Relaxed surfaces of Ta2Se (P4/nmm)

Miller indices refer to the conventional cell with roughly a = 3.4 Å, c = 9.8 Å. A slab's termination, or an adsorbate's site, needn't be the most stable one. Unless it was free, the lattice is the bulk crystal's, which may come from another functional.

A (001) slab (4 Se and 8 Ta atoms), relaxed in r2SCAN+rVV10:
12
Lattice="3.3666 0 0 0 3.3666 0 0 0 32.0827" pbc="T T F"
Se 0.842 0.842 7.421
Ta 2.525 2.525 8.651
Ta 0.842 0.842 10.267
Ta 2.525 2.525 11.792
Ta 0.842 0.842 13.421
Se 2.525 2.525 14.631
Se 0.842 0.842 17.451
Ta 2.525 2.525 18.661
Ta 0.842 0.842 20.291
Ta 2.525 2.525 21.815
Ta 0.842 0.842 23.431
Se 2.525 2.525 24.661
